Relaxed surfaces of CaPd2P2 (I4/mmm)

Miller indices refer to the conventional cell with roughly a = 4.2 Å, c = 9.7 Å. A slab's termination, or an adsorbate's site, needn't be the most stable one. Unless it was free, the lattice is the bulk crystal's, which may come from another functional.

A (112) slab (3 Ca, 6 P and 6 Pd atoms), relaxed in RPBE:
15
Lattice="5.7257 0 0 0 5.978 0 0 0 21.273" pbc="T T F"
P 3.246 0 7.474
Ca 4.163 2.989 8.12
Pd 1.402 1.406 8.276
Pd 1.402 4.572 8.276
P 5.095 0 8.637
P 1.641 2.989 10.056
Ca 2.605 0 10.636
Pd 5.468 1.484 10.636
Pd 5.468 4.494 10.636
P 3.569 2.989 11.217
P 0.115 0 12.635
Pd 3.808 1.406 12.997
Pd 3.808 4.572 12.997
Ca 1.047 2.989 13.153
P 1.964 0 13.799

A (112) slab with CO added as an adsorbate (1 C, 3 Ca, 1 O, 6 P and 6 Pd atoms), relaxed in RPBE with the first 9 atoms held:
17
Lattice="5.7257 0 0 0 5.978 0 0 0 21.273" pbc="T T F"
P 3.246 0 6.224
Ca 4.163 2.989 6.87
Pd 1.402 1.406 7.026
Pd 1.402 4.572 7.026
P 5.095 0 7.387
P 1.641 2.989 8.806
Ca 2.605 0 9.386
Pd 5.468 1.484 9.386
Pd 5.468 4.494 9.386
P 3.563 2.961 9.94
P 0.149 5.965 11.315
Pd 3.844 4.625 11.694
Ca 1.108 2.973 11.914
Pd 3.957 1.562 12.082
P 1.97 5.94 12.49
C 4.318 2.267 13.857
O 4.311 2.513 14.99

A (112) slab with CO added as an adsorbate (1 C, 3 Ca, 1 O, 6 P and 6 Pd atoms), relaxed in RPBE with the first 9 atoms held:
17
Lattice="5.7257 0 0 0 5.978 0 0 0 21.273" pbc="T T F"
P 3.246 0 6.224
Ca 4.163 2.989 6.87
Pd 1.402 1.406 7.026
Pd 1.402 4.572 7.026
P 5.095 0 7.387
P 1.641 2.989 8.806
Ca 2.605 0 9.386
Pd 5.468 1.484 9.386
Pd 5.468 4.494 9.386
P 3.569 2.989 9.867
P 0.193 0 11.362
Pd 3.976 1.539 11.923
Ca 1.171 2.989 11.921
Pd 3.976 4.439 11.923
P 2.071 0 12.464
C 4.282 2.989 13.429
O 4.312 2.989 14.604
